Relaxed structures: P4/nmm LaSF(001) on P42/nmc HgI2(001)

5 cells of LaSF(001) on 4 of HgI2(001), with [2-10] along [100]; the film is strained by −2.5% and −2.5% in the plane and +2.8% along its normal. The learned potential PET-MAD placed the film on the substrate, for up to three pairs of terminations. DFT then relaxed up to 6 Å on each side of the interface, with the rest of the substrate held and the rest of the film rigid, and the same atoms of each slab alone.

The interface (30 F, 16 Hg, 32 I, 30 La and 30 S atoms), relaxed in r2SCAN+rVV10:
138
Lattice="8.8052 0 0 0 8.8052 0 0 0 57.6" pbc="T T F"
I 2.215 -0.001 6.561
I 6.618 -0.001 6.561
I 2.215 4.402 6.561
I 6.618 4.402 6.561
Hg 0.015 4.395 8.333
Hg 4.417 4.395 8.333
Hg 0.015 8.798 8.333
Hg 4.417 8.798 8.333
I 0.012 2.2 10.098
I 4.414 2.2 10.098
I 0.012 6.602 10.098
I 4.414 6.602 10.098
I 2.201 0 12.745
I 6.604 0 12.745
I 2.201 4.403 12.745
I 6.604 4.403 12.745
Hg 2.201 2.201 14.515
Hg 6.604 2.201 14.515
Hg 2.201 6.604 14.515
Hg 6.604 6.604 14.515
I 0 2.201 16.285
I 4.403 2.201 16.285
I 0 6.604 16.285
I 4.403 6.604 16.285
I 2.201 0 19.03
I 6.604 0 19.03
I 2.201 4.403 19.03
I 6.604 4.403 19.03
Hg 0 0 20.8
Hg 4.403 0 20.8
Hg 0 4.403 20.8
Hg 4.403 4.403 20.8
I 0 2.201 22.57
I 4.403 2.201 22.57
I 0 6.604 22.57
I 4.403 6.604 22.57
I 1.996 4.144 25.237
I 6.5 4.611 25.224
I 2.054 8.65 25.203
I 6.33 0.211 25.443
Hg 3.132 1.473 27.046
Hg 7.687 2.976 26.959
Hg 2.836 5.916 26.995
Hg 7.348 7.252 27.108
I 0.227 1.358 28.603
I 4.586 3.153 28.56
I 8.578 5.626 28.799
I 3.734 7.569 28.851
S 3.741 0.971 31.624
S 7.233 2.767 31.63
S 1.969 4.517 31.55
S 0.218 8.076 31.634
S 5.537 6.271 31.651
La 1.093 1.886 32.539
La 4.617 3.638 32.525
La 8.142 5.401 32.541
La 2.857 7.154 32.528
La 6.383 0.121 32.593
F 1.979 0.118 34.18
F 8.142 1.011 34.189
F 5.487 1.88 34.184
F 2.853 2.764 34.161
F 0.223 3.643 34.17
F 6.378 4.516 34.19
F 3.728 5.392 34.163
F 1.104 6.277 34.166
F 7.272 7.164 34.191
F 4.615 8.034 34.186
La 3.734 0.998 35.808
La 7.258 2.764 35.81
La 1.977 4.52 35.807
La 5.498 6.277 35.805
La 0.221 8.042 35.809
S 6.379 0.117 36.682
S 1.096 1.878 36.682
S 4.618 3.639 36.682
S 8.14 5.4 36.682
S 2.857 7.162 36.682
S 3.737 0.998 38.795
S 7.259 2.759 38.795
S 1.976 4.52 38.795
S 5.498 6.281 38.795
S 0.215 8.042 38.795
La 6.377 0.116 39.672
La 1.094 1.877 39.672
La 4.616 3.638 39.672
La 8.138 5.399 39.672
La 2.855 7.16 39.672
F 1.975 0.117 41.301
F 8.139 0.997 41.303
F 5.497 1.878 41.301
F 2.856 2.758 41.303
F 0.214 3.639 41.301
F 6.378 4.519 41.303
F 3.736 5.4 41.301
F 1.095 6.28 41.303
F 7.258 7.161 41.301
F 4.617 8.041 41.303
La 3.736 0.998 42.932
La 7.258 2.759 42.932
La 1.975 4.52 42.932
La 5.497 6.281 42.932
La 0.214 8.042 42.932
S 6.379 0.117 43.808
S 1.096 1.878 43.808
S 4.618 3.639 43.808
S 8.14 5.4 43.808
S 2.857 7.162 43.808
S 3.737 0.998 45.92
S 7.259 2.759 45.92
S 1.976 4.52 45.92
S 5.498 6.281 45.92
S 0.215 8.042 45.92
La 6.38 0.115 46.796
La 1.097 1.876 46.796
La 4.619 3.637 46.796
La 8.141 5.398 46.796
La 2.858 7.159 46.796
F 1.979 0.113 48.44
F 8.146 0.995 48.439
F 5.501 1.874 48.44
F 2.863 2.756 48.439
F 0.218 3.635 48.44
F 6.385 4.517 48.439
F 3.74 5.396 48.44
F 1.102 6.278 48.439
F 7.262 7.157 48.44
F 4.624 8.039 48.439
La 3.742 0.996 50.093
La 7.264 2.757 50.093
La 1.981 4.518 50.093
La 5.503 6.279 50.093
La 0.22 8.04 50.093
S 6.386 0.119 51.043
S 1.103 1.88 51.043
S 4.625 3.641 51.043
S 8.147 5.402 51.043
S 2.864 7.163 51.043

The strained slab of P4/nmm LaSF(001) alone (30 F, 30 La and 30 S atoms), relaxed in r2SCAN+rVV10:
90
Lattice="8.8052 0 0 0 8.8052 0 0 0 33.6" pbc="T T F"
S 3.735 0.997 7.085
S 7.257 2.758 7.085
S 1.974 4.519 7.085
S 5.496 6.28 7.085
S 0.213 8.041 7.085
La 6.376 0.117 8.039
La 1.093 1.878 8.039
La 4.615 3.638 8.039
La 8.137 5.4 8.039
La 2.854 7.161 8.04
F 1.974 0.117 9.672
F 8.137 0.997 9.672
F 5.496 1.878 9.672
F 2.854 2.758 9.672
F 0.213 3.638 9.672
F 6.376 4.519 9.672
F 3.735 5.4 9.672
F 1.093 6.28 9.672
F 7.257 7.161 9.672
F 4.615 8.041 9.672
La 3.734 0.997 11.306
La 7.256 2.758 11.305
La 1.973 4.519 11.305
La 5.495 6.28 11.305
La 0.212 8.041 11.305
S 6.375 0.117 12.183
S 1.092 1.878 12.183
S 4.614 3.639 12.183
S 8.136 5.4 12.183
S 2.853 7.161 12.183
S 3.733 0.997 14.295
S 7.256 2.758 14.295
S 1.972 4.519 14.295
S 5.495 6.28 14.295
S 0.211 8.041 14.295
La 6.374 0.116 15.172
La 1.091 1.877 15.172
La 4.613 3.638 15.172
La 8.135 5.399 15.172
La 2.852 7.16 15.172
F 1.972 0.116 16.802
F 8.135 0.997 16.803
F 5.494 1.877 16.802
F 2.852 2.758 16.803
F 0.21 3.638 16.802
F 6.374 4.519 16.803
F 3.733 5.399 16.802
F 1.091 6.28 16.803
F 7.255 7.16 16.802
F 4.613 8.041 16.803
La 3.733 0.997 18.432
La 7.255 2.758 18.432
La 1.972 4.519 18.432
La 5.494 6.28 18.432
La 0.211 8.041 18.432
S 6.375 0.117 19.308
S 1.092 1.878 19.308
S 4.614 3.639 19.308
S 8.136 5.4 19.308
S 2.853 7.161 19.308
S 3.733 0.997 21.421
S 7.256 2.758 21.421
S 1.972 4.519 21.421
S 5.495 6.28 21.421
S 0.211 8.041 21.421
La 6.376 0.114 22.296
La 1.093 1.875 22.296
La 4.615 3.636 22.296
La 8.137 5.397 22.296
La 2.854 7.158 22.296
F 1.975 0.113 23.94
F 8.142 0.994 23.939
F 5.497 1.874 23.94
F 2.859 2.755 23.939
F 0.214 3.635 23.94
F 6.381 4.516 23.939
F 3.736 5.396 23.94
F 1.098 6.277 23.939
F 7.258 7.157 23.94
F 4.62 8.038 23.939
La 3.738 0.995 25.593
La 7.26 2.756 25.593
La 1.977 4.517 25.593
La 5.499 6.278 25.593
La 0.216 8.04 25.593
S 6.382 0.118 26.543
S 1.099 1.879 26.543
S 4.621 3.64 26.543
S 8.143 5.401 26.543
S 2.86 7.162 26.543
